Relaxed crystal structures

Rh3Sn2Ge (P-62m), relaxed in r2SCAN:
{"group": "P-62m", "cell": {"a": 5.496, "c": 4.29}, "sites": [["Rh", "3f", 0.4359, 0, 0], ["Ge", "1a", 0, 0, 0], ["Sn", "2d", "1/3", "2/3", 0.5]]}

IrSn (P-62m), relaxed in r2SCAN:
{"group": "P-62m", "cell": {"a": 5.649, "c": 4.316}, "sites": [["Ir", "3f", 0.457, 0, 0], ["Sn", "1a", 0, 0, 0], ["Sn", "2d", "1/3", "2/3", 0.5]]}

RhIr2Sn3 (Amm2), relaxed in r2SCAN:
{"group": "Amm2", "cell": {"a": 4.303, "b": 9.755, "c": 5.642}, "sites": [["Rh", "2a", 0, 0, 0.463], ["Ir", "4d", 0, 0.2294, 0.7742], ["Sn", "2a", 0, 0, 0.0051], ["Sn", "4e", 0.5, 0.334, 0.004]]}
